Relaxed structures: P-3m1 HfS2(0001) on P41212 SiO2(101)

7 cells of HfS2(0001) on 2 of SiO2(101), with [1-540] along [1-1-1]; the film is strained by +3.2% and +1.7% in the plane and −1.5% along its normal. The learned potential PET-MAD placed the film on the substrate, for up to three pairs of terminations. DFT then relaxed up to 6 Å on each side of the interface, with the rest of the substrate held and the rest of the film rigid, and the same atoms of each slab alone.

The interface (28 Hf, 80 O, 56 S and 40 Si atoms), relaxed in r2SCAN+rVV10:
204
Lattice="4.9536 8.4577 0 -4.9536 8.4577 0 0 0 56" pbc="T T F"
O -1.046 5.023 7.348
O -1.047 13.48 7.348
O -1.033 7.579 8.501
O 3.921 7.579 8.501
Si -0.746 5.911 8.563
Si -0.746 14.369 8.563
O 0.823 5.942 9.103
O 0.823 14.4 9.103
O -0.398 1.629 9.313
O -2.837 9.314 9.313
O 2.117 9.314 9.313
O -0.398 10.087 9.313
Si 1.109 2.041 9.421
Si 1.109 10.499 9.421
Si -1.317 8.712 9.549
Si 3.637 8.712 9.549
O 1.571 3.469 9.766
O 1.571 11.927 9.766
O -1.627 5.465 9.925
O -1.627 13.923 9.925
Si 1.78 5.123 10.057
Si 1.78 13.581 10.057
O -1.165 8.297 11.091
O 3.789 8.297 11.091
O 1.321 5.317 11.583
O 1.321 13.775 11.583
Si -0.966 8.776 12.629
Si 3.987 8.776 12.629
O -1.3 10.358 12.631
O 3.653 10.358 12.631
Si 0.964 4.868 13.071
O -4.385 8.535 13.061
O 0.569 8.535 13.061
Si 0.964 13.326 13.071
O -0.569 4.381 13.165
O -0.569 12.838 13.165
O 1.908 3.646 13.537
O 1.908 12.104 13.537
Si -1.513 3.158 13.631
O -1.908 7.95 13.641
O 3.046 7.95 13.641
Si -1.513 11.616 13.631
O 1.174 6.131 14.051
Si -3.441 7.708 14.075
Si 1.512 7.708 14.075
O 1.174 14.589 14.051
O -1.174 2.687 15.136
O -1.174 11.144 15.136
O -3.651 8.242 15.581
O 1.303 8.242 15.581
Si -0.964 3.22 16.642
Si -0.964 11.678 16.642
O -1.302 4.797 16.667
O -1.303 13.255 16.667
O 0.569 2.978 17.076
Si -3.989 7.77 17.086
Si 0.964 7.77 17.086
O 0.569 11.436 17.076
O -0.569 7.282 17.18
O -0.569 15.74 17.18
Si -1.513 6.06 17.646
Si 3.441 6.06 17.646
O -3.046 6.547 17.553
O 1.908 6.547 17.553
O -1.908 10.851 17.657
O 3.046 10.851 17.657
O -3.779 9.033 18.066
O 1.174 9.033 18.066
Si -3.441 10.61 18.09
Si 1.512 10.61 18.09
O -1.174 5.588 19.151
O -1.174 14.046 19.151
O 1.302 2.685 19.596
O 1.303 11.143 19.596
Si -0.964 6.121 20.657
O -1.302 7.698 20.682
O 3.651 7.698 20.682
Si -0.964 14.579 20.657
Si 0.964 2.213 21.102
O 0.569 5.88 21.091
Si 0.964 10.671 21.102
O 0.569 14.337 21.091
O -0.569 1.726 21.195
O -0.569 10.183 21.195
O -3.046 9.449 21.568
O 1.908 9.449 21.568
O -1.908 5.295 21.671
O 3.046 5.295 21.671
Si -1.513 8.961 21.661
Si 3.441 8.961 21.661
O 1.17 3.47 22.072
Si 1.512 5.041 22.137
O 1.179 11.922 22.069
Si 1.511 13.493 22.085
O -1.246 8.539 23.154
O 3.861 8.663 23.206
O 1.246 13.938 23.6
O 1.35 5.399 23.708
O 0.86 8.504 24.553
Si -0.705 8.894 24.613
Si 4.264 8.807 24.774
O -4.154 8.209 24.983
O -0.99 10.433 25.031
Si 1.273 13.27 25.065
O 2.225 11.962 25.178
Si 1.187 4.987 25.279
O -0.725 1.863 25.375
O -0.216 12.875 25.518
O -0.286 4.399 25.578
O -1.539 7.926 25.565
O 3.187 7.985 25.636
O 2.253 3.847 25.769
Si 1.595 7.927 25.887
Si -1.329 3.24 25.955
O -3.107 5.947 26.021
Si -3.046 7.556 25.979
Si -1.214 11.711 25.981
O 1.308 6.352 26.113
O 0.911 8.846 27.032
O -3.242 8.048 27.47
S -1.827 3.385 28.113
S -0.727 11.138 28.084
S -0.855 6.882 28.412
S 0.9 1.738 28.534
S 0.124 14.408 28.482
S 2.971 8.271 28.631
S 1.828 4.963 28.796
Hf 0.536 8.878 28.976
Hf -3.122 7.759 29.379
Hf 1.101 12.597 29.738
Hf 3.965 10.032 30.03
Hf -2.593 11.349 30.089
Hf -0.11 5.475 30.25
Hf 3.343 6.447 30.266
S -1.52 9.219 30.751
S 1.616 10.434 30.85
S -2.5 5.661 31.076
S -0.029 16.574 31.325
S 1.164 7.133 31.364
S -0.846 12.764 31.361
S 0.308 3.28 31.485
S -1.656 3.671 34.335
S 1.882 4.879 34.335
S -0.949 7.295 34.335
S 2.59 8.504 34.335
S -3.779 9.712 34.335
S -0.241 10.92 34.335
S 0.467 14.545 34.335
Hf -0.943 1.651 35.73
Hf -0.235 5.276 35.73
Hf 3.303 6.484 35.73
Hf -3.066 7.693 35.73
Hf 0.472 8.901 35.73
Hf -2.358 11.317 35.73
Hf 1.18 12.526 35.73
S 0.479 3.258 37.124
S -2.352 5.675 37.124
S 1.187 6.883 37.124
S 4.725 8.091 37.124
S -1.644 9.299 37.124
S 1.894 10.508 37.124
S -0.936 12.924 37.124
S -1.656 3.671 40.133
S 1.882 4.879 40.133
S -0.949 7.295 40.133
S 2.59 8.504 40.133
S -3.779 9.712 40.133
S -0.241 10.92 40.133
S 0.467 14.545 40.133
Hf -0.943 1.651 41.528
Hf -0.235 5.276 41.528
Hf 3.303 6.484 41.528
Hf -3.066 7.693 41.528
Hf 0.472 8.901 41.528
Hf -2.358 11.317 41.528
Hf 1.18 12.526 41.528
S 0.479 3.258 42.923
S -2.352 5.675 42.923
S 1.187 6.883 42.923
S 4.725 8.091 42.923
S -1.644 9.299 42.923
S 1.894 10.508 42.923
S -0.936 12.924 42.923
S -1.642 3.656 45.934
S 1.896 4.864 45.934
S -0.935 7.28 45.934
S 2.604 8.489 45.934
S -3.765 9.697 45.934
S -0.227 10.905 45.934
S 0.481 14.53 45.934
Hf -0.927 1.642 47.327
Hf -0.22 5.267 47.327
Hf 3.318 6.475 47.327
Hf -3.051 7.683 47.327
Hf 0.488 8.892 47.327
Hf -2.343 11.308 47.327
Hf 1.196 12.516 47.327
S 0.491 3.243 48.719
S -2.34 5.659 48.719
S 1.199 6.868 48.719
S -1.632 9.284 48.719
S 1.906 10.492 48.719
S -0.924 12.909 48.719
S -0.217 16.534 48.719

The strained slab of P-3m1 HfS2(0001) alone (28 Hf and 56 S atoms), relaxed in r2SCAN+rVV10:
84
Lattice="4.9536 8.4577 0 -4.9536 8.4577 0 0 0 33.6" pbc="T T F"
S -1.664 3.703 6.716
S 1.874 4.911 6.717
S -0.957 7.328 6.716
S 2.58 8.535 6.716
S -3.787 9.743 6.715
S -0.249 10.951 6.717
S 0.458 14.577 6.716
Hf -0.952 1.681 8.107
Hf -0.24 5.306 8.112
Hf 3.297 6.514 8.112
Hf -3.071 7.723 8.109
Hf 0.464 8.932 8.111
Hf -2.365 11.348 8.109
Hf 1.174 12.557 8.108
S 0.472 3.291 9.501
S -2.359 5.707 9.502
S 1.18 6.917 9.503
S 4.718 8.125 9.502
S -1.651 9.333 9.502
S 1.888 10.541 9.501
S -0.944 12.957 9.502
S -1.648 3.684 12.5
S 1.89 4.892 12.5
S -0.941 7.309 12.5
S 2.598 8.517 12.5
S -3.771 9.725 12.5
S -0.233 10.933 12.5
S 0.475 14.558 12.5
Hf -0.935 1.665 13.895
Hf -0.227 5.289 13.895
Hf 3.311 6.498 13.895
Hf -3.058 7.706 13.895
Hf 0.48 8.914 13.895
Hf -2.35 11.331 13.895
Hf 1.188 12.539 13.895
S 0.487 3.271 15.29
S -2.344 5.688 15.29
S 1.194 6.896 15.29
S 4.733 8.104 15.29
S -1.636 9.312 15.29
S 1.902 10.521 15.29
S -0.929 12.937 15.29
S -1.648 3.684 18.299
S 1.89 4.892 18.299
S -0.941 7.309 18.299
S 2.598 8.517 18.299
S -3.771 9.725 18.299
S -0.233 10.933 18.299
S 0.475 14.558 18.299
Hf -0.935 1.665 19.694
Hf -0.227 5.289 19.694
Hf 3.311 6.498 19.694
Hf -3.058 7.706 19.694
Hf 0.48 8.914 19.694
Hf -2.35 11.331 19.694
Hf 1.188 12.539 19.694
S 0.487 3.271 21.088
S -2.344 5.688 21.088
S 1.194 6.896 21.088
S 4.733 8.104 21.088
S -1.636 9.312 21.088
S 1.902 10.521 21.088
S -0.929 12.937 21.088
S -1.635 3.669 24.1
S 1.904 4.877 24.1
S -0.927 7.293 24.1
S 2.611 8.502 24.1
S -3.758 9.71 24.1
S -0.219 10.918 24.1
S 0.488 14.543 24.1
Hf -0.92 1.655 25.492
Hf -0.212 5.28 25.492
Hf 3.326 6.488 25.492
Hf -3.043 7.697 25.492
Hf 0.496 8.905 25.492
Hf -2.335 11.321 25.492
Hf 1.203 12.529 25.492
S 0.499 3.256 26.885
S -2.332 5.673 26.885
S 1.207 6.881 26.885
S -1.624 9.297 26.885
S 1.914 10.506 26.885
S -0.917 12.922 26.885
S -0.209 16.547 26.885
